Relaxed point defects in Ge2AsTe4 (C2/m)

Each is one defect in a periodic cell, named by the atoms that it adds and removes. Nearby atoms may have rearranged, and its site needn't be the most stable one. Unless it was free, the lattice is the bulk crystal's, which may come from another functional.

One Te vacancy (As8Ge16Te31), relaxed in r2SCAN+rVV10:
55
Lattice="3.1384 7.9683 -6.3068 6.2768 0 -12.6136 0.1295 0 -31.5691" pbc="T T T"
Te 8.344 6.014 -44.448
Te 6.692 3.806 -41.286
Ge 7.827 5.853 -39.623
Te 5.142 5.941 -38.274
Te 5.206 1.953 -38.141
Ge 6.177 4.03 -36.223
Ge 6.198 0 -36.041
Te 3.584 0 -34.977
Te 3.553 4.162 -34.979
Te 7.413 5.843 -34.426
Ge 4.689 2.115 -33.316
Ge 4.901 6.093 -33.081
Te 2.003 2.027 -31.967
Te 5.632 0 -31.443
Te 5.608 4.075 -31.375
As 8.021 6.032 -31.329
As 1.547 0 -30.37
Ge 3.039 3.938 -29.916
Ge 3.863 0 -29.546
Te 8.242 5.926 -28.652
Te 4.275 2.125 -28.119
Te 4.148 5.923 -28.132
Ge 1.762 1.874 -26.774
Te 6.723 3.987 -25.565
As 4.855 5.911 -25.284
Te 2.47 3.893 -25.068
As 4.882 1.935 -25.022
Te 2.615 0 -24.823
Ge 7.837 6.038 -23.382
Te 5.104 2.042 -22.345
Te 5.191 6.017 -22.342
Te 1.009 2.044 -21.825
Ge 6.306 0 -20.932
Ge 6.338 4.081 -20.711
Te 3.545 0 -19.258
Te 3.584 3.981 -19.259
As 1.717 2.056 -18.978
Te 7.29 5.949 -18.691
Ge 4.937 5.917 -17.187
Ge 4.699 1.93 -17.076
Te 2.053 1.951 -16.035
Te 5.747 3.94 -15.495
Te 5.734 0 -15.428
Ge 3.199 3.886 -14.404
Ge 3.269 0 -14.31
Te 0.422 0 -12.94
Te 4.152 2.018 -12.384
Te 4.094 6.045 -12.356
As 6.071 4.184 -12.348
Ge 1.799 2.051 -10.881
Te 2.642 0 -9.243
Te 2.608 4.027 -9.189
As 3.016 0 -6.119
Te 0.956 1.923 -6.049
As 2.933 3.783 -6.041

One Ge vacancy (As8Ge15Te32), relaxed in r2SCAN+rVV10:
55
Lattice="3.1384 7.9683 -6.3068 6.2768 0 -12.6136 0.1295 0 -31.5691" pbc="T T T"
Te 8.429 5.98 -44.402
Te 6.878 4.02 -41.262
Ge 8.041 5.988 -39.665
Te 5.29 1.988 -38.096
Te 5.334 5.989 -38.039
As 3.299 0 -37.896
Ge 6.348 3.933 -36.001
Te 3.752 0 -35.015
Te 3.74 3.949 -34.955
Te 7.299 6.086 -34.467
Ge 4.903 1.981 -33.358
Ge 4.713 6.052 -33.348
As 7.845 5.76 -31.861
Te 2.195 1.979 -31.732
Te 5.836 3.93 -31.29
As 0.393 0 -31.139
Te 5.832 0 -31.138
Ge 3.209 4.035 -29.694
Te 8.368 6.004 -28.647
Te 0.185 0 -28.469
Te 4.161 1.883 -28.16
Te 4.296 6.024 -28.127
Ge 1.574 1.916 -27.041
As 4.706 2.208 -25.554
Te 6.826 3.998 -25.534
Te 2.63 0 -25.034
Te 2.698 4.038 -24.984
As 4.73 6.099 -24.999
Ge 0.161 0 -23.562
Ge 7.945 6.032 -23.374
Te 5.23 1.965 -22.34
Te 5.245 5.992 -22.284
Te 1.157 1.944 -21.82
Ge 6.307 0 -20.67
Ge 6.312 3.864 -20.683
Te 3.688 3.97 -19.227
Te 3.675 0 -19.144
As 1.592 1.87 -18.692
Te 7.351 6.006 -18.61
Ge 4.562 5.988 -17.284
Ge 4.806 1.937 -17.067
Te 2.106 1.976 -15.977
Te 5.871 0 -15.481
Te 5.767 4.033 -15.485
Ge 3.174 4.104 -14.376
Ge 3.357 0 -14.238
Te 0.665 0 -12.906
As 6.282 3.78 -12.673
Te 4.213 1.962 -12.303
Te 4.108 5.953 -12.346
Ge 1.424 1.98 -10.977
Te 2.538 0 -9.18
Te 2.629 3.935 -9.179
As 3.144 4.188 -6.366
Te 0.969 2.016 -6.039
